Relaxed structures: Ti3MnPd4

Films of Ti3MnPd4 with (110) faces were cut to different thicknesses. Each has the bulk's composition, and bare surfaces. Indices refer to the conventional cell of the ordered crystal (P4/mmm). The in-plane lattice was held at the bulk's, and all atoms relaxed.

The (110) surface of Ti3MnPd4 (P4/mmm), 4.4 Å film, spin-polarized, relaxed in PBEsol (doubtful):
16
Lattice="12.0945 0 0 0 4.365 0 0 0 15.1825" pbc="T T F"
Ti 4.611 0 6.463
Ti 7.483 0 6.463
Ti 0 2.182 6.459
Pd 1.378 0 6.615
Pd 10.717 0 6.615
Pd 3.243 2.182 6.603
Pd 8.852 2.182 6.603
Mn 6.047 2.182 6.787
Mn 6.047 0 8.396
Pd 3.243 0 8.579
Pd 8.852 0 8.579
Pd 1.378 2.182 8.567
Pd 10.717 2.182 8.567
Ti 0 0 8.724
Ti 4.611 2.182 8.72
Ti 7.483 2.182 8.72

The (110) surface of Ti3MnPd4 (P4/mmm), 4.4 Å film, spin-polarized, relaxed in r2SCAN (doubtful):
16
Lattice="12.226 0 0 0 4.3903 0 0 0 15.1825" pbc="T T F"
Ti 4.586 0 6.39
Ti 7.64 0 6.39
Ti 0 2.195 6.47
Pd 1.386 0 6.584
Pd 10.84 0 6.584
Pd 3.26 2.195 6.596
Pd 8.966 2.195 6.596
Mn 6.113 2.195 6.763
Mn 6.113 0 8.419
Pd 3.26 0 8.587
Pd 8.966 0 8.587
Pd 1.386 2.195 8.599
Pd 10.84 2.195 8.599
Ti 0 0 8.713
Ti 4.586 2.195 8.793
Ti 7.64 2.195 8.793

The (110) surface of Ti3MnPd4 (P4/mmm), 6.5 Å film, spin-polarized, relaxed in PBEsol:
24
Lattice="12.0945 0 0 0 4.365 0 0 0 17.365" pbc="T T F"
Ti 0 2.182 6.445
Ti 4.615 0 6.524
Ti 7.479 0 6.524
Pd 1.409 0 6.562
Pd 10.686 0 6.562
Pd 3.192 2.182 6.552
Pd 8.902 2.182 6.552
Mn 6.047 2.182 6.686
Ti 0 0 8.682
Pd 3.225 0 8.682
Mn 6.047 0 8.682
Pd 8.87 0 8.682
Pd 1.381 2.182 8.682
Ti 4.586 2.182 8.682
Ti 7.509 2.182 8.682
Pd 10.714 2.182 8.682
Mn 6.047 2.182 10.679
Pd 1.409 0 10.803
Ti 4.615 0 10.841
Ti 7.479 0 10.841
Pd 10.686 0 10.803
Pd 3.192 2.182 10.813
Pd 8.902 2.182 10.813
Ti 0 2.182 10.92

The (110) surface of Ti3MnPd4 (P4/mmm), 6.5 Å film, spin-polarized, relaxed in r2SCAN (doubtful):
24
Lattice="12.226 0 0 0 4.3903 0 0 0 17.365" pbc="T T F"
Ti 0 2.195 6.411
Pd 1.394 0 6.499
Ti 4.49 0 6.479
Ti 7.736 0 6.479
Pd 10.832 0 6.499
Pd 3.168 2.195 6.462
Pd 9.058 2.195 6.462
Mn 6.113 2.195 6.674
Ti 0 0 8.682
Pd 3.144 0 8.682
Mn 6.113 0 8.682
Pd 9.082 0 8.682
Pd 1.377 2.195 8.682
Ti 4.421 2.195 8.682
Ti 7.805 2.195 8.682
Pd 10.849 2.195 8.682
Mn 6.113 2.195 10.691
Pd 1.394 0 10.866
Ti 4.49 0 10.886
Ti 7.736 0 10.886
Pd 10.832 0 10.866
Pd 3.168 2.195 10.903
Pd 9.058 2.195 10.903
Ti 0 2.195 10.954

The (110) surface of Ti3MnPd4 (P4/mmm), 8.7 Å film, relaxed in PBEsol:
32
Lattice="12.0945 0 0 0 4.365 0 0 0 19.5475" pbc="T T F"
Ti 0 2.182 6.391
Pd 1.41 0 6.533
Pd 10.684 0 6.533
Pd 3.23 2.182 6.545
Pd 8.864 2.182 6.545
Ti 4.647 0 6.622
Ti 7.447 0 6.622
Mn 6.047 2.182 6.791
Pd 1.379 2.182 8.572
Pd 10.716 2.182 8.572
Ti 0 0 8.668
Pd 3.145 0 8.711
Mn 6.047 0 8.669
Pd 8.949 0 8.711
Ti 4.613 2.182 8.692
Ti 7.482 2.182 8.692
Pd 3.145 2.182 10.836
Pd 8.949 2.182 10.836
Ti 4.613 0 10.855
Ti 7.482 0 10.855
Ti 0 2.182 10.879
Mn 6.047 2.182 10.879
Pd 1.379 0 10.976
Pd 10.716 0 10.976
Mn 6.047 0 12.756
Ti 4.647 2.182 12.925
Ti 7.447 2.182 12.925
Pd 3.23 0 13.002
Pd 8.864 0 13.002
Pd 1.41 2.182 13.015
Pd 10.684 2.182 13.015
Ti 0 0 13.156

The (110) surface of Ti3MnPd4 (P4/mmm), 8.7 Å film, relaxed in r2SCAN:
32
Lattice="12.226 0 0 0 4.3903 0 0 0 19.5475" pbc="T T F"
Ti 0 2.195 6.397
Pd 1.419 0 6.515
Pd 10.807 0 6.515
Pd 3.284 2.195 6.52
Pd 8.942 2.195 6.52
Ti 4.698 0 6.6
Ti 7.528 0 6.6
Mn 6.113 2.195 6.747
Pd 1.398 2.195 8.579
Pd 10.828 2.195 8.579
Ti 0 0 8.659
Pd 3.201 0 8.69
Mn 6.113 0 8.671
Pd 9.025 0 8.69
Ti 4.668 2.195 8.687
Ti 7.558 2.195 8.687
Ti 4.668 0 10.86
Ti 7.558 0 10.86
Ti 0 2.195 10.888
Pd 3.201 2.195 10.858
Mn 6.113 2.195 10.876
Pd 9.025 2.195 10.858
Pd 1.398 0 10.969
Pd 10.828 0 10.969
Mn 6.113 0 12.8
Ti 4.698 2.195 12.947
Ti 7.528 2.195 12.947
Pd 3.284 0 13.027
Pd 8.942 0 13.027
Pd 1.419 2.195 13.033
Pd 10.807 2.195 13.033
Ti 0 0 13.151

The (110) surface of Ti3MnPd4 (P4/mmm), 10.9 Å film, spin-polarized, relaxed in PBEsol:
40
Lattice="12.0945 0 0 0 4.365 0 0 0 21.73" pbc="T T F"
Ti 0 2.182 6.389
Pd 1.414 0 6.507
Pd 10.68 0 6.507
Ti 4.641 0 6.577
Ti 7.454 0 6.577
Pd 3.238 2.182 6.565
Pd 8.857 2.182 6.565
Mn 6.047 2.182 6.749
Ti 0 0 8.623
Pd 1.38 2.182 8.594
Pd 10.714 2.182 8.594
Pd 3.184 0 8.679
Mn 6.047 0 8.667
Pd 8.91 0 8.679
Ti 4.598 2.182 8.742
Ti 7.497 2.182 8.742
Pd 1.395 0 10.865
Ti 4.607 0 10.865
Ti 7.488 0 10.865
Pd 10.7 0 10.865
Ti 0 2.182 10.865
Pd 3.118 2.182 10.865
Mn 6.047 2.182 10.865
Pd 8.977 2.182 10.865
Ti 4.598 2.182 12.988
Ti 7.497 2.182 12.988
Ti 0 0 13.107
Pd 3.184 0 13.051
Mn 6.047 0 13.063
Pd 8.91 0 13.051
Pd 1.38 2.182 13.136
Pd 10.714 2.182 13.136
Mn 6.047 2.182 14.981
Pd 1.414 0 15.223
Ti 4.641 0 15.153
Ti 7.454 0 15.153
Pd 10.68 0 15.223
Pd 3.238 2.182 15.165
Pd 8.857 2.182 15.165
Ti 0 2.182 15.341

The (110) surface of Ti3MnPd4 (P4/mmm), 10.9 Å film, spin-polarized, relaxed in r2SCAN (doubtful):
40
Lattice="12.226 0 0 0 4.3903 0 0 0 21.73" pbc="T T F"
Ti 0 2.195 6.338
Pd 1.409 0 6.449
Ti 4.575 0 6.413
Ti 7.651 0 6.413
Pd 10.817 0 6.449
Pd 3.244 2.195 6.458
Pd 8.982 2.195 6.458
Mn 6.113 2.195 6.6
Mn 6.113 0 8.547
Ti 0 0 8.601
Pd 3.199 0 8.639
Pd 9.027 0 8.639
Pd 1.39 2.195 8.558
Pd 10.836 2.195 8.558
Ti 4.55 2.195 8.679
Ti 7.676 2.195 8.679
Pd 1.395 0 10.865
Ti 4.606 0 10.865
Ti 7.62 0 10.865
Pd 10.831 0 10.865
Ti 0 2.195 10.865
Pd 3.136 2.195 10.865
Mn 6.113 2.195 10.865
Pd 9.09 2.195 10.865
Ti 0 0 13.129
Pd 3.199 0 13.091
Pd 9.027 0 13.091
Ti 4.55 2.195 13.051
Ti 7.676 2.195 13.051
Mn 6.113 0 13.183
Pd 1.39 2.195 13.172
Pd 10.836 2.195 13.172
Mn 6.113 2.195 15.13
Pd 1.409 0 15.281
Ti 4.575 0 15.317
Ti 7.651 0 15.317
Pd 10.817 0 15.281
Pd 3.244 2.195 15.272
Pd 8.982 2.195 15.272
Ti 0 2.195 15.392
